Relaxed point defects in Cd3In3PAs2Se3 (P3m1)

Each is one defect in a periodic cell, named by the atoms that it adds and removes. Nearby atoms may have rearranged, and its site needn't be the most stable one. Unless it was free, the lattice is the bulk crystal's, which may come from another functional.

Se in place of one As atom (As31Cd48In48P16Se49, charge +1), relaxed in r2SCAN:
192
Lattice="17.1578 0 0 8.5789 14.8591 0 0 0 21.2147" pbc="T T T"
P 4.285 0.003 0.007
P 8.578 0.002 0.004
P 12.871 0.004 0.007
P 17.157 0.002 0.021
P 6.432 3.715 0.015
P 10.723 3.715 0.015
P 15.012 3.716 0.021
P 19.301 3.716 0.02
P 8.578 7.431 0.016
P 12.868 7.431 0.016
P 17.157 7.428 0.008
P 21.445 7.431 0.015
P 10.723 11.146 0.015
P 15.012 11.145 0.005
P 19.302 11.146 0.004
P 23.591 11.147 0.014
In 4.291 2.476 0.741
In 8.578 2.476 0.735
In 12.865 2.477 0.741
In 17.157 2.477 0.745
In 6.433 6.192 0.738
In 10.723 6.192 0.738
In 15.012 6.195 0.741
In 19.302 6.195 0.74
In 8.578 9.908 0.738
In 12.869 9.908 0.736
In 17.157 9.908 0.728
In 21.445 9.909 0.735
In 10.725 13.62 0.741
In 15.013 13.622 0.728
In 19.301 13.622 0.727
In 23.589 13.621 0.741
Se 4.289 2.476 3.397
Se 8.579 2.477 3.391
Se 12.869 2.476 3.397
Se 17.158 2.477 3.401
Se 6.432 6.191 3.394
Se 10.726 6.191 3.394
Se 15.014 6.192 3.397
Se 19.301 6.192 3.396
Se 8.579 9.91 3.394
Se 12.869 9.907 3.391
Se 17.158 9.907 3.385
Se 21.447 9.907 3.39
Se 10.724 13.622 3.397
Se 15.014 13.622 3.385
Se 19.302 13.622 3.384
Se 23.591 13.623 3.397
Cd 2.144 1.237 4.406
Cd 6.435 1.236 4.397
Cd 10.721 1.235 4.396
Cd 15.012 1.238 4.406
Cd 4.287 4.952 4.403
Cd 8.578 4.952 4.396
Cd 12.869 4.952 4.404
Cd 17.157 4.954 4.405
Cd 6.433 8.668 4.396
Cd 10.723 8.668 4.396
Cd 15.014 8.671 4.397
Cd 19.3 8.671 4.397
Cd 8.578 12.385 4.404
Cd 12.871 12.382 4.397
Cd 17.157 12.383 4.394
Cd 21.442 12.382 4.396
As 2.144 1.24 7.031
As 6.434 1.24 7.02
As 10.722 1.24 7.02
As 15.013 1.24 7.032
As 4.286 4.953 7.029
As 8.578 4.954 7.021
As 12.87 4.954 7.029
As 17.156 4.954 7.031
As 6.433 8.669 7.021
As 10.722 8.67 7.021
As 15.012 8.67 7.02
As 19.302 8.67 7.02
As 8.578 12.386 7.029
As 12.868 12.383 7.021
As 17.157 12.384 7.018
As 21.446 12.384 7.02
In 0 0.002 7.866
In 4.293 -0.001 7.858
In 8.579 0 7.86
In 12.864 -0.001 7.858
In 6.435 3.715 7.861
In 10.722 3.715 7.86
In 15.013 3.716 7.865
In 19.301 3.715 7.864
In 8.578 7.43 7.861
In 12.868 7.433 7.861
In 17.157 7.435 7.858
In 21.446 7.432 7.86
In 10.725 11.145 7.86
In 15.014 11.146 7.86
In 19.301 11.146 7.86
In 23.59 11.145 7.86
Se 8.58 0.002 10.52
Se 2.156 3.724 10.544
Se 6.438 3.72 10.522
Se 10.718 3.719 10.521
Se 15 3.724 10.545
Se 4.293 7.434 10.521
Se 8.578 7.431 10.522
Se 12.863 7.435 10.522
Se 17.157 7.441 10.52
Se 6.434 11.14 10.521
Se 10.724 11.141 10.521
Se 15.013 11.146 10.52
Se 19.303 11.146 10.52
Se 8.58 14.848 10.545
Se 12.878 14.857 10.521
Se 21.44 14.856 10.521
Cd 17.156 2.479 11.428
Cd 4.308 2.466 11.521
Cd 8.577 2.474 11.533
Cd 12.846 2.465 11.521
Cd 6.435 6.194 11.534
Cd 10.719 6.193 11.534
Cd 15.012 6.217 11.519
Cd 19.3 6.216 11.52
Cd 8.578 9.904 11.533
Cd 12.871 9.91 11.533
Cd 17.157 9.917 11.533
Cd 21.443 9.909 11.533
Cd 10.744 13.611 11.519
Cd 15.021 13.617 11.533
Cd 19.293 13.616 11.533
Cd 23.571 13.61 11.519
As 4.294 2.5 14.147
As 12.862 2.5 14.147
As 14.987 6.195 14.146
As 19.321 6.193 14.147
As 10.714 13.604 14.146
As 23.608 13.608 14.146
As 8.578 2.482 14.158
Se 17.161 2.485 14.178
As 6.434 6.196 14.159
As 10.717 6.196 14.159
As 8.578 9.903 14.158
As 12.866 9.908 14.157
As 17.157 9.911 14.157
As 21.45 9.909 14.157
As 15.015 13.625 14.157
As 19.305 13.625 14.156
In 2.244 1.18 15.037
In 6.439 1.237 15.007
In 10.717 1.237 15.008
In 14.915 1.184 15.037
In 4.301 4.966 15.03
In 8.576 4.956 15.014
In 12.849 4.965 15.03
In 17.153 5.077 15.038
In 6.434 8.67 15.013
In 10.723 8.67 15.014
In 15.014 8.681 15.01
In 19.301 8.681 15.008
In 8.581 12.366 15.028
In 12.88 12.381 15.01
In 17.16 12.387 15.008
In 21.443 12.384 15.007
Se 2.128 1.248 17.66
Se 6.431 1.242 17.657
Se 10.726 1.241 17.657
Se 15.03 1.249 17.661
Se 17.157 4.936 17.661
Se 4.296 4.96 17.672
Se 8.578 4.956 17.663
Se 12.86 4.958 17.672
Se 6.436 8.669 17.663
Se 10.723 8.668 17.663
Se 15.014 8.666 17.659
Se 19.302 8.667 17.657
Se 8.581 12.375 17.67
Se 12.867 12.385 17.659
Se 17.159 12.384 17.657
Se 21.451 12.386 17.657
Cd 4.292 -0.001 18.682
Cd 8.577 0.001 18.677
Cd 12.864 -0.001 18.681
Cd 2.163 3.726 18.699
Cd 6.441 3.713 18.69
Cd 10.713 3.712 18.69
Cd 14.992 3.726 18.7
Cd 8.578 7.43 18.689
Cd 12.866 7.438 18.69
Cd 17.158 7.434 18.683
Cd 21.448 7.44 18.69
Cd 10.73 11.138 18.69
Cd 15.014 11.145 18.679
Cd 19.302 11.146 18.677
Cd 23.586 11.139 18.689
Cd 8.578 14.836 18.7

P in place of one Se atom (As32Cd48In48P17Se47, charge -1), relaxed in r2SCAN:
192
Lattice="17.1578 0 0 8.5789 14.8591 0 0 0 21.2147" pbc="T T T"
P 0 0 0.003
P 4.288 0.001 0.01
P 8.579 0 0.015
P 12.871 0.001 0.009
P 2.145 3.713 0.009
P 6.434 3.715 0.017
P 10.725 3.715 0.018
P 15.014 3.713 0.009
P 4.29 7.43 0.015
P 8.579 7.431 0.018
P 12.869 7.43 0.015
P 17.158 7.43 0.017
P 6.436 11.146 0.009
P 10.722 11.147 0.009
P 15.013 11.145 0.017
P 19.304 11.145 0.015
In 4.288 2.477 0.746
In 8.58 2.478 0.746
In 12.872 2.476 0.747
In 17.158 2.475 0.743
In 6.435 6.193 0.746
In 10.725 6.193 0.747
In 15.014 6.189 0.742
In 19.303 6.189 0.742
In 8.58 9.911 0.746
In 12.866 9.91 0.742
In 17.159 9.908 0.743
In 21.451 9.91 0.742
In 10.722 13.624 0.743
In 15.011 13.624 0.742
In 19.306 13.624 0.742
In 23.595 13.624 0.744
Se 4.285 2.473 3.4
Se 8.581 2.475 3.402
Se 12.875 2.472 3.401
Se 17.158 2.474 3.397
Se 6.436 6.191 3.402
Se 10.725 6.191 3.403
Se 15.014 6.188 3.399
Se 19.303 6.188 3.4
Se 8.58 9.913 3.401
Se 12.867 9.907 3.399
Se 17.159 9.906 3.401
Se 21.45 9.908 3.4
Se 10.722 13.622 3.397
Se 15.01 13.62 3.4
Se 19.306 13.621 3.399
Se 23.595 13.622 3.397
Cd 2.138 1.234 4.434
Cd 6.431 1.239 4.418
Cd 10.729 1.239 4.42
Cd 15.02 1.234 4.437
Cd 4.29 4.948 4.418
Cd 12.869 4.947 4.42
Cd 17.157 4.946 4.423
Cd 8.58 4.952 4.42
Cd 6.438 8.67 4.418
Cd 10.72 8.67 4.419
Cd 15.01 8.666 4.414
Cd 19.305 8.666 4.414
Cd 8.579 12.39 4.436
Cd 12.862 12.384 4.423
Cd 17.158 12.385 4.414
Cd 21.454 12.386 4.423
As 2.113 1.219 7.04
As 6.429 1.235 7.036
As 10.732 1.235 7.037
As 15.05 1.217 7.042
As 12.878 4.949 7.038
As 17.159 4.938 7.043
As 4.283 4.952 7.036
As 8.58 4.954 7.04
As 6.434 8.679 7.036
As 10.724 8.679 7.038
As 15.013 8.67 7.036
As 19.302 8.67 7.036
As 8.577 12.429 7.043
As 12.853 12.393 7.043
As 17.158 12.384 7.036
As 21.461 12.393 7.043
In 4.268 0.019 7.894
In 8.58 0.006 7.875
In 12.893 0.019 7.895
In 2.15 3.686 7.893
In 6.43 3.712 7.875
In 10.73 3.712 7.876
In 15.012 3.684 7.895
In 4.295 7.428 7.875
In 8.579 7.436 7.876
In 12.863 7.426 7.875
In 17.158 7.418 7.873
In 6.461 11.158 7.893
In 10.695 11.158 7.894
In 15.001 11.152 7.873
In 19.313 11.151 7.874
In 0.003 0.004 8.075
Se 6.431 3.709 10.533
Se 10.728 3.711 10.534
Se 15.029 3.72 10.544
Se 19.291 3.719 10.542
Se 4.287 7.427 10.532
Se 8.578 7.43 10.533
Se 12.87 7.429 10.533
Se 17.158 7.431 10.532
Se 10.734 11.148 10.542
Se 15.014 11.141 10.532
Se 19.298 11.142 10.532
Se 23.576 11.148 10.541
Se 12.871 14.84 10.541
Se 21.449 14.843 10.542
Se 17.16 14.856 10.533
P 8.583 14.857 10.561
Cd 17.159 2.319 11.474
Cd 4.27 2.46 11.526
Cd 8.579 2.475 11.541
Cd 12.889 2.465 11.528
Cd 6.432 6.187 11.541
Cd 10.723 6.19 11.541
Cd 15.014 6.182 11.542
Cd 19.3 6.18 11.542
Cd 8.575 9.923 11.528
Cd 12.86 9.908 11.542
Cd 17.156 9.904 11.545
Cd 21.448 9.906 11.543
Cd 15.009 13.621 11.542
Cd 19.312 13.623 11.542
Cd 10.592 13.693 11.468
Cd 23.729 13.693 11.46
As 17.16 2.484 14.122
As 10.732 13.619 14.119
As 23.59 13.619 14.114
As 4.278 2.468 14.158
As 8.582 2.473 14.168
As 12.885 2.47 14.159
As 6.431 6.194 14.168
As 10.729 6.194 14.169
As 15.021 6.192 14.169
As 19.298 6.193 14.168
As 8.578 9.924 14.159
As 12.872 9.913 14.168
As 17.159 9.907 14.172
As 21.445 9.913 14.169
As 15.013 13.615 14.168
As 19.308 13.617 14.168
In 2.12 1.221 14.986
In 6.426 1.237 14.999
In 10.737 1.239 15
In 15.044 1.221 14.984
In 4.285 4.943 14.999
In 12.875 4.944 15.001
In 17.16 4.929 15.002
In 8.58 4.953 15.004
In 6.439 8.677 15.001
In 10.718 8.678 15
In 15.01 8.665 15.009
In 19.308 8.666 15.009
In 8.581 12.417 14.985
In 12.85 12.395 15.001
In 17.161 12.387 15.009
In 21.472 12.397 14.998
Se 2.148 1.237 17.658
Se 6.436 1.238 17.663
Se 10.725 1.238 17.664
Se 15.015 1.237 17.656
Se 4.291 4.951 17.663
Se 8.58 4.952 17.667
Se 12.869 4.952 17.664
Se 17.159 4.956 17.668
Se 6.435 8.667 17.665
Se 10.724 8.667 17.663
Se 15.015 8.668 17.67
Se 19.303 8.668 17.671
Se 8.58 12.382 17.656
Se 12.873 12.38 17.667
Se 17.16 12.381 17.67
Se 21.447 12.382 17.664
Cd 0.001 -0.001 18.67
Cd 4.285 0 18.677
Cd 8.58 0.001 18.683
Cd 12.876 0 18.676
Cd 2.144 3.708 18.677
Cd 6.433 3.713 18.685
Cd 10.726 3.713 18.685
Cd 15.016 3.707 18.677
Cd 4.291 7.427 18.683
Cd 8.58 7.43 18.685
Cd 12.868 7.428 18.683
Cd 17.158 7.427 18.686
Cd 6.439 11.149 18.676
Cd 10.72 11.148 18.676
Cd 15.012 11.145 18.685
Cd 19.307 11.146 18.684

As in place of one Se atom (As33Cd48In48P16Se47, charge -1), relaxed in r2SCAN:
192
Lattice="17.1578 0 0 8.5789 14.8591 0 0 0 21.2147" pbc="T T T"
P 0 0 0.002
P 4.288 0.001 0.009
P 8.579 0 0.015
P 12.87 0.001 0.008
P 2.145 3.713 0.009
P 6.435 3.715 0.013
P 10.724 3.715 0.014
P 15.013 3.713 0.008
P 4.29 7.43 0.015
P 8.579 7.43 0.014
P 12.868 7.43 0.015
P 17.158 7.431 0.021
P 6.436 11.145 0.008
P 10.722 11.146 0.008
P 15.014 11.145 0.021
P 19.303 11.144 0.02
In 4.29 2.477 0.741
In 8.58 2.478 0.743
In 12.87 2.477 0.742
In 17.158 2.476 0.74
In 6.436 6.192 0.743
In 10.724 6.192 0.744
In 15.013 6.189 0.742
In 19.303 6.189 0.742
In 8.579 9.909 0.742
In 12.866 9.909 0.742
In 17.159 9.908 0.746
In 21.451 9.909 0.742
In 10.722 13.623 0.74
In 15.011 13.624 0.743
In 19.306 13.624 0.742
In 23.594 13.623 0.74
Se 4.292 2.477 3.392
Se 8.581 2.476 3.399
Se 12.868 2.476 3.393
Se 17.159 2.475 3.392
Se 6.436 6.191 3.399
Se 10.725 6.19 3.4
Se 15.014 6.188 3.399
Se 19.303 6.188 3.399
Se 8.58 9.905 3.393
Se 12.867 9.906 3.399
Se 17.158 9.905 3.403
Se 21.45 9.908 3.399
Se 10.723 13.621 3.393
Se 15.01 13.62 3.4
Se 19.305 13.621 3.399
Se 23.594 13.621 3.393
Cd 2.145 1.238 4.418
Cd 6.432 1.239 4.415
Cd 10.727 1.239 4.417
Cd 15.014 1.237 4.419
Cd 4.291 4.949 4.416
Cd 12.868 4.948 4.417
Cd 17.158 4.946 4.42
Cd 8.58 4.951 4.417
Cd 6.438 8.669 4.416
Cd 10.72 8.668 4.417
Cd 15.01 8.665 4.414
Cd 19.306 8.666 4.414
Cd 8.579 12.383 4.42
Cd 12.862 12.384 4.421
Cd 17.158 12.384 4.414
Cd 21.453 12.386 4.421
As 2.121 1.223 7.022
As 6.43 1.234 7.033
As 10.731 1.235 7.034
As 15.042 1.222 7.023
As 12.878 4.95 7.035
As 17.16 4.939 7.04
As 4.285 4.952 7.033
As 8.58 4.954 7.037
As 6.434 8.679 7.033
As 10.724 8.678 7.035
As 15.013 8.669 7.036
As 19.303 8.67 7.036
As 8.576 12.419 7.024
As 12.853 12.39 7.041
As 17.157 12.383 7.036
As 21.459 12.393 7.041
In 4.268 0.017 7.887
In 8.58 0.007 7.873
In 12.894 0.019 7.889
In 2.15 3.686 7.887
In 6.431 3.711 7.873
In 10.73 3.712 7.874
In 15.013 3.684 7.888
In 4.296 7.428 7.872
In 8.579 7.435 7.873
In 12.863 7.426 7.873
In 17.158 7.418 7.873
In 6.459 11.159 7.887
In 10.694 11.158 7.888
In 15.002 11.151 7.873
In 19.313 11.151 7.873
In 0.003 0.004 8.026
Se 8.582 0 10.529
Se 6.433 3.708 10.531
Se 10.729 3.713 10.532
Se 15.018 3.736 10.538
Se 19.309 3.732 10.536
Se 4.289 7.425 10.529
Se 8.576 7.428 10.531
Se 12.868 7.427 10.53
Se 17.16 7.432 10.532
Se 10.736 11.127 10.537
Se 15.014 11.137 10.532
Se 19.295 11.143 10.533
Se 23.567 11.128 10.536
Se 12.892 14.841 10.536
Se 21.429 14.851 10.536
As 8.583 14.857 10.584
Cd 17.162 2.392 11.499
Cd 4.275 2.457 11.527
Cd 8.582 2.475 11.54
Cd 12.889 2.469 11.528
Cd 6.432 6.185 11.54
Cd 10.722 6.19 11.54
Cd 15.012 6.193 11.543
Cd 19.304 6.187 11.544
Cd 8.57 9.92 11.529
Cd 12.864 9.901 11.543
Cd 17.156 9.903 11.547
Cd 21.438 9.898 11.545
Cd 15.021 13.615 11.544
Cd 19.303 13.622 11.544
Cd 10.655 13.655 11.494
Cd 23.665 13.657 11.485
As 17.16 2.491 14.144
As 10.737 13.613 14.141
As 23.582 13.615 14.135
As 4.279 2.467 14.158
As 8.582 2.473 14.167
As 12.884 2.472 14.159
As 6.431 6.193 14.167
As 10.728 6.195 14.167
As 15.023 6.193 14.17
As 19.296 6.193 14.17
As 8.576 9.922 14.159
As 12.872 9.914 14.17
As 17.158 9.907 14.174
As 21.442 9.913 14.17
As 15.012 13.613 14.17
As 19.308 13.615 14.17
In 2.122 1.222 14.99
In 6.427 1.236 14.999
In 10.737 1.238 14.999
In 15.04 1.222 14.987
In 4.284 4.942 14.998
In 12.875 4.946 15.001
In 17.159 4.936 15.017
In 8.58 4.953 15.002
In 6.437 8.676 15.001
In 10.718 8.678 14.999
In 15.008 8.666 15.011
In 19.306 8.665 15.012
In 8.579 12.413 14.988
In 12.854 12.392 15.016
In 17.16 12.387 15.012
In 21.466 12.393 15.013
Se 2.148 1.238 17.66
Se 6.436 1.237 17.662
Se 10.725 1.238 17.662
Se 15.013 1.238 17.658
Se 4.291 4.951 17.661
Se 8.58 4.952 17.664
Se 12.869 4.953 17.663
Se 17.159 4.961 17.68
Se 6.434 8.666 17.664
Se 10.724 8.667 17.662
Se 15.015 8.668 17.672
Se 19.302 8.667 17.673
Se 8.579 12.38 17.659
Se 12.877 12.377 17.679
Se 17.16 12.38 17.673
Se 21.442 12.378 17.677
Cd 0 -0.001 18.669
Cd 4.286 0 18.677
Cd 8.58 0.001 18.683
Cd 12.874 0.001 18.676
Cd 2.145 3.709 18.677
Cd 6.434 3.713 18.682
Cd 10.725 3.713 18.683
Cd 15.014 3.708 18.677
Cd 4.291 7.426 18.683
Cd 8.579 7.43 18.683
Cd 12.867 7.428 18.683
Cd 17.157 7.431 18.691
Cd 6.438 11.146 18.677
Cd 10.72 11.147 18.676
Cd 15.015 11.143 18.691
Cd 19.303 11.143 18.69
